Relaxed structures from a DFT study of the aqueous oxidation of the Ge-Ge bond of GeH2F-GeH3 (a cluster model of germanium) by HO2⁻; 3 further explicit waters, multistep oxidation

They can include metastable forms and fragments. Learned potentials proposed many of the starting structures.

The reactants' complex (1 F, 2 Ge, 12 H and 5 O atoms, charge -1, singlet), relaxed in B3LYP-D4 in a continuum of water:
20
pbc="F F F"
F -0.901 -1.013 1.676
Ge -2.405 -0.756 0.658
Ge -1.88 -1.65 -1.547
O 1.545 0.882 0.4
O 1.051 1.011 1.774
O -0.238 2.107 -1.066
O 3.867 2.101 0.43
O 1.523 -1.745 0.063
H -3.457 -1.536 1.465
H -2.609 0.763 0.77
H -3.191 -1.701 -2.353
H -0.864 -0.743 -2.256
H -1.31 -3.069 -1.388
H 0.347 0.333 1.809
H 0.447 1.621 -0.5
H -0.833 1.409 -1.378
H 2.963 1.648 0.425
H 3.671 3.044 0.331
H 0.699 -1.961 0.527
H 1.576 -0.744 0.157

The products' complex (1 F, 2 Ge, 12 H and 5 O atoms, charge -1, singlet), relaxed in B3LYP-D4 in a continuum of water:
20
pbc="F F F"
F 1.398 1.848 -0.546
Ge -0.014 0.668 -1.472
Ge 2.267 -0.915 0.141
O 0.532 -0.658 -0.337
O -1.421 -0.405 -2.208
O -1.073 -0.354 1.808
O 0.404 2.147 1.931
O -3.144 -0.885 -0.126
H -1.025 1.683 -0.934
H 0.838 0.807 -2.74
H 2.586 -0.084 1.392
H 3.169 -0.552 -1.05
H 2.334 -2.422 0.454
H -1.075 -1.209 -2.626
H -0.897 -1.025 2.485
H -0.451 -0.564 1.061
H 0.805 2.071 1.032
H -0.13 1.332 2.014
H -2.554 -0.755 -0.911
H -2.548 -0.728 0.634

An intermediate (1 F, 2 Ge, 12 H and 5 O atoms, charge -1, singlet), relaxed in B3LYP-D4 in a continuum of water:
20
pbc="F F F"
F -0.946 -2.169 -1.317
Ge -0.225 -0.256 -1.495
Ge -1.805 0.39 0.245
O -0.181 2.589 -2.011
O 0.723 1.525 -1.616
O 0.167 -2.97 0.932
O 1.736 -0.858 2.001
O 1.526 1.769 0.945
H 1.169 -0.831 -1.19
H -0.696 -0.229 -2.96
H -3.247 0.059 -0.2
H -1.528 -0.383 1.55
H -1.743 1.9 0.565
H -0.538 2.905 -1.161
H -0.29 -2.714 0.088
H -0.551 -3.113 1.567
H 1.148 -1.504 1.553
H 1.59 0.008 1.563
H 1.264 1.752 -0.015
H 2.425 2.129 0.954
